Relaxed surfaces of MgFe2O4 (Imma)

Miller indices refer to the conventional cell with roughly a = 5.9 Å, b = 6.0 Å, c = 8.4 Å. A slab's termination, or an adsorbate's site, needn't be the most stable one. Unless it was free, the lattice is the bulk crystal's, which may come from another functional.

A (110) slab (24 Fe, 12 Mg and 48 O atoms), relaxed in r2SCAN:
84
Lattice="8.3283 0 0 0 8.3554 0 0 0 26.8529" pbc="T T F"
Fe 1.636 1.654 8.056
O 4.119 1.978 8.124
O 1.835 4.136 8.09
O 6.138 0.078 8.161
Mg 6.17 2.099 8.222
O 8.228 2.333 8.16
O 0.03 6.068 8.22
Mg 2.046 6.212 8.234
O 2.231 8.277 8.167
O 6.535 4.106 8.261
Fe 8.274 4.245 8.315
O 4.03 6.438 8.314
Fe 4.256 8.343 8.336
Fe 7.225 7.287 9.146
Fe 3.163 3.224 9.155
O 1.941 2.019 10.16
Fe 4.177 6.251 10.201
O 8.309 0.07 10.292
O 6.304 2.143 10.268
O 8.318 4.104 10.329
Mg 6.247 4.223 10.29
O 2.152 6.269 10.28
O 6.151 6.266 10.321
Mg 2.062 8.285 10.305
O 4.142 8.324 10.307
Fe 8.229 2.082 10.362
O 4.201 4.252 10.357
Fe 5.227 1.065 11.375
Fe 1.07 5.229 11.38
O 1.959 0.061 12.33
O 0.001 2.058 12.326
Mg 2.084 2.101 12.338
O 4.158 6.233 12.341
O 6.347 0.004 12.44
O 4.139 2.17 12.442
O 2.185 4.133 12.416
Fe 4.154 4.231 12.373
O 6.136 4.244 12.359
Mg 6.223 6.31 12.374
O 8.303 6.35 12.437
Fe 8.31 8.345 12.382
Fe 7.238 3.169 13.439
Fe 3.074 7.334 13.413
O 2.183 2.143 14.413
O 4.139 4.152 14.416
O 6.349 6.369 14.437
O 8.304 8.332 14.411
Mg 6.248 0.045 14.514
O 4.165 0.088 14.527
O 6.123 2.086 14.522
Fe 4.146 2.157 14.471
Mg 2.059 4.192 14.479
O 8.322 4.269 14.512
O 1.972 6.259 14.494
Fe 8.318 6.271 14.48
Fe 1.063 1.082 15.478
Fe 5.234 5.273 15.473
Fe 4.065 0.065 16.491
Mg 6.227 2.217 16.547
O 8.307 2.178 16.546
O 1.987 4.236 16.532
O 0.036 6.25 16.496
O 4.154 6.398 16.524
O 2.14 0.004 16.585
O 4.144 2.077 16.561
O 6.317 4.233 16.573
Mg 2.083 6.28 16.563
O 6.105 0.128 16.693
Fe 0.013 4.251 16.652
Fe 3.061 3.215 17.706
Fe 7.327 7.278 17.698
Fe 0.092 2.159 18.517
O 8.195 4.064 18.539
Fe 4.11 6.258 18.538
Mg 2.005 0.048 18.63
Mg 6.21 4.29 18.619
O 4.194 4.434 18.633
O 2.371 6.396 18.592
O 8.283 0.169 18.728
O 1.974 2.069 18.692
O 6.395 2.225 18.686
O 4.063 8.169 18.693
Fe 5.8 0.493 18.796
O 6 6.367 18.763

A (110) slab (12 Fe, 6 Mg and 24 O atoms, net moment 0.4 μB), relaxed in r2SCAN with the first 14 atoms held:
42
Lattice="5.8986 0 0 0.0191 5.8986 0 0 0 25.8605" pbc="T T F"
Fe 1.444 2.965 11.338
O 4.462 1.359 12.346
O 4.455 4.448 12.33
O 1.43 1.417 12.434
O 1.423 4.507 12.418
Mg 2.952 5.882 12.382
Fe 5.901 5.882 12.382
Fe 4.441 2.901 13.426
O 0.016 0.008 14.419
O 2.825 0.025 14.435
Fe 1.455 1.45 14.471
O 0.084 2.875 14.506
O 2.893 2.892 14.523
Mg 1.464 4.399 14.471
Fe 3.652 0.008 7.998
O 1.572 1.543 8.09
O 4.38 1.68 8.144
O 4.398 4.232 8.129
O 1.58 4.339 8.053
Mg 0.067 2.945 8.178
Fe 2.882 2.95 8.325
Fe 1.406 5.881 9.133
O 3.091 5.854 10.136
O 5.834 2.988 10.209
Mg 4.457 1.501 10.33
O 3.004 2.973 10.27
O 5.83 5.863 10.307
Fe 4.485 4.389 10.352
Fe 4.365 0.026 15.51
O 1.47 1.452 16.521
O 1.508 4.285 16.513
O 4.381 4.355 16.483
O 4.337 1.565 16.552
Fe 2.906 2.919 16.621
Mg 5.887 2.916 16.606
Fe 1.48 5.775 17.689
O 3.126 3.079 18.479
Fe 4.423 4.423 18.512
Mg 4.377 1.427 18.6
O 5.568 3.093 18.622
O 3.104 5.76 18.645
O 5.712 5.77 18.575

A (001) slab (12 Fe, 6 Mg and 24 O atoms), relaxed in r2SCAN with the first 14 atoms held:
42
Lattice="5.9245 0 0 0 5.8917 0 0 0 25.7374" pbc="T T F"
Fe 0 0 11.33
O 1.407 1.473 11.324
O 4.517 1.473 11.324
Fe 0 2.946 11.33
O 1.407 4.419 11.335
O 4.517 4.419 11.335
Fe 2.962 1.473 12.41
O 0 2.996 13.307
O 0 5.842 13.307
Mg 1.481 4.419 13.412
Mg 4.443 4.419 13.412
O 2.962 2.996 13.517
O 2.962 5.842 13.517
Fe 0 1.473 14.413
O 1.756 1.359 7.189
O 4.169 1.358 7.189
O 1.662 4.477 7.194
O 4.262 4.477 7.195
Fe 2.962 0.032 7.284
Fe 2.962 2.993 7.299
Fe 0 4.46 8.155
Mg 1.458 1.462 9.228
Mg 4.466 1.463 9.228
O 2.962 2.89 9.204
O 0 0.034 9.345
O 2.962 0.047 9.252
O 0 2.918 9.305
Fe 2.963 4.412 10.296
Fe 2.981 0.029 15.487
O 1.564 1.473 15.461
O 4.4 1.473 15.522
Fe 2.981 2.917 15.487
O 4.302 4.419 15.461
O 1.548 4.419 15.606
Fe 5.751 4.418 16.69
O 2.964 0.133 17.518
Mg 1.441 1.473 17.519
O 2.963 2.813 17.518
Mg 4.551 1.473 17.599
O 0.101 0.034 17.76
O 0.1 2.911 17.76
Fe 2.004 4.419 17.758

A (211) slab (20 Fe, 10 Mg and 40 O atoms), relaxed in r2SCAN with the first 24 atoms held:
70
Lattice="5.8986 0 0 -2.937 9.7697 0 0 0 26.9236" pbc="T T F"
Fe 1.474 9.323 11.627
O 0.036 7.997 12.197
O 2.844 8.019 12.205
O 4.462 2.999 12.268
O 1.43 3.09 12.322
Fe -1.458 4.855 12.585
Fe -0.016 1.772 12.888
Mg 2.933 1.772 12.888
Mg 1.464 6.656 12.888
Fe -1.512 8.458 13.192
O 1.404 0.544 13.509
O 4.436 0.453 13.455
O 0.084 5.294 13.572
O 2.893 5.316 13.58
Fe 1.455 3.99 14.15
O 0.016 2.665 14.719
O 2.825 2.687 14.727
O 1.505 7.437 14.791
O -1.526 7.528 14.845
Fe 1.485 9.293 15.107
Mg 1.445 1.324 15.411
Mg -0.023 6.209 15.411
Fe 2.926 6.209 15.411
Fe 4.367 3.126 15.714
O 0.069 8.629 7.01
O 1.567 3.781 7.192
O 4.433 3.817 7.407
Fe 1.57 5.508 7.775
Mg -1.264 7.512 7.794
Mg 0.085 2.6 7.884
Fe 2.956 2.727 7.923
O 1.657 1.342 8.447
O 4.419 1.411 8.383
O 3.153 6.301 8.357
Fe 0.706 9.494 8.398
O 0.003 6.152 8.532
Fe -1.401 4.839 9.015
O -1.363 8.381 9.629
O -0.042 3.548 9.711
O 3.007 3.605 9.707
O 1.416 8.419 9.819
Fe 1.441 0.466 10.08
Mg 2.972 7.145 10.296
Mg 4.429 2.234 10.367
Fe 0.002 7.075 10.416
Fe 1.462 4.028 10.709
O -1.443 5.804 10.911
O 3.037 0.865 11.019
O 1.459 5.891 10.958
O -0.086 0.89 11.064
O 1.461 4.895 15.982
O 4.345 4.981 16.019
O -2.879 9.733 16.059
O -0.047 9.732 16.083
Fe -1.446 8.511 16.718
O 4.371 2.198 17.349
O -0.145 7.068 17.312
O 3.011 7.092 17.253
O 1.448 2.136 17.401
Fe 1.342 3.986 17.685
Mg -0.077 0.833 17.879
Mg -1.523 5.729 17.902
Fe 1.443 7.73 17.958
Fe 2.863 0.872 18.222
O -1.503 9.418 18.402
O 1.402 9.41 18.513
O 2.898 4.535 18.585
O -0.243 4.344 18.655
Fe 4.173 3.264 18.946
O 3.336 1.946 19.748

A (103) slab (20 Fe, 10 Mg and 40 O atoms, net moment 2 μB), relaxed in r2SCAN with the first 23 atoms held:
70
Lattice="5.8917 0 0 -2.9459 9.814 0 0 0 26.356" pbc="T T F"
Fe 1.473 4.908 11.209
O 1.473 3.039 11.533
O 4.419 3.044 11.523
O -0.05 7.97 11.655
O 2.996 7.97 11.655
Mg -1.473 9.356 12.188
O 0.05 0.928 12.721
O 2.896 0.928 12.721
O -1.473 5.86 12.842
O 1.473 5.855 12.852
Fe 4.419 3.991 13.166
Mg 1.473 2.225 13.445
Fe 0 7.132 13.445
Fe 2.946 7.132 13.445
Fe 4.419 0.459 13.723
O -1.473 8.408 14.037
O 1.473 8.404 14.047
O 0.05 3.521 14.168
O 2.896 3.521 14.168
Mg 1.473 4.907 14.701
O 0.05 6.293 15.235
O 2.896 6.293 15.235
O 1.473 1.41 15.356
Mg 1.473 8.707 7.442
O 2.999 0.083 7.641
O 5.838 0.083 7.641
O 1.473 5.14 7.747
O -1.473 5.104 7.906
Mg 4.419 1.34 8.375
Fe 1.473 3.389 8.433
Fe -0.018 6.14 8.509
Fe 2.964 6.14 8.509
Fe -1.473 9.475 8.588
O -1.473 7.542 8.886
O 1.473 7.496 8.935
O -0.09 2.629 9.114
O 3.036 2.629 9.114
Mg 4.419 3.987 9.671
O 1.473 0.509 10.328
O 4.419 0.487 10.31
O -0.061 5.4 10.256
O 3.007 5.4 10.256
Fe 1.473 8.452 10.654
Fe -0.001 1.758 10.921
Fe 2.946 1.758 10.921
Mg -1.473 6.72 10.936
O 4.419 1.406 15.376
Fe -1.473 9.371 15.633
Fe -0.005 2.704 15.974
Fe 2.951 2.704 15.974
Mg 1.473 7.566 15.953
Fe -1.473 5.848 16.272
O 1.473 3.935 16.542
O 4.419 3.967 16.564
O 0.048 8.903 16.62
O 2.898 8.903 16.62
Mg 4.419 0.454 17.278
O -0.089 1.849 17.803
O 3.035 1.849 17.803
O 1.473 6.709 17.881
O -1.473 6.826 17.859
Fe 1.473 4.845 18.289
Fe -0.016 8.052 18.361
Fe 2.962 8.052 18.361
Fe 1.473 1.195 18.526
Mg 4.419 3.37 18.515
O 1.473 9.068 18.959
O -1.473 9.25 19.018
O 0.134 4.322 19.169
O 2.812 4.322 19.169
